Relaxed crystal structures

AlB3O6 (C2/c), relaxed in r2SCAN:
{"group": "C2/c", "cell": {"a": 16.359, "b": 7.848, "c": 4.564, "beta": 95.98}, "sites": [["Al", "4e", 0, 0.8993, 0.25], ["Al", "4e", 0, 0.2837, 0.25], ["B", "8f", 0.1597, 0.0972, 0.1407], ["B", "8f", 0.0932, 0.4204, 0.7631], ["B", "8f", 0.2172, 0.4126, 0.1379], ["O", "8f", 0.0644, 0.0883, 0.1129], ["O", "8f", 0.065, 0.2671, 0.6117], ["O", "8f", 0.0657, 0.4333, 0.07], ["O", "8f", 0.1913, 0.0456, 0.853], ["O", "8f", 0.1941, 0.2527, 0.2306], ["O", "8f", 0.1834, 0.4492, 0.8256]]}

AlBO3 (C2/c), relaxed in r2SCAN:
{"group": "C2/c", "cell": {"a": 25.902, "b": 7.943, "c": 4.64, "beta": 106.27}, "sites": [["Al", "4e", 0, 0.8989, 0.25], ["Al", "4e", 0, 0.2913, 0.25], ["Al", "8f", 0.167, 0.6023, 0.8093], ["Al", "8f", 0.1634, 0.2121, 0.8147], ["B", "8f", 0.1012, 0.0832, 0.2488], ["B", "8f", 0.0648, 0.4157, 0.8164], ["B", "8f", 0.2345, 0.9161, 0.6966], ["O", "8f", 0.0401, 0.0909, 0.154], ["O", "8f", 0.1278, 0.2256, 0.4181], ["O", "8f", 0.1172, 0.9355, 0.4568], ["O", "8f", 0.1251, 0.4099, 0.9094], ["O", "8f", 0.0404, 0.2705, 0.6466], ["O", "8f", 0.0482, 0.5652, 0.6159], ["O", "8f", 0.2054, 0.5899, 0.204], ["O", "8f", 0.2084, 0.7559, 0.6946], ["O", "8f", 0.2152, 0.9573, 0.3699]]}
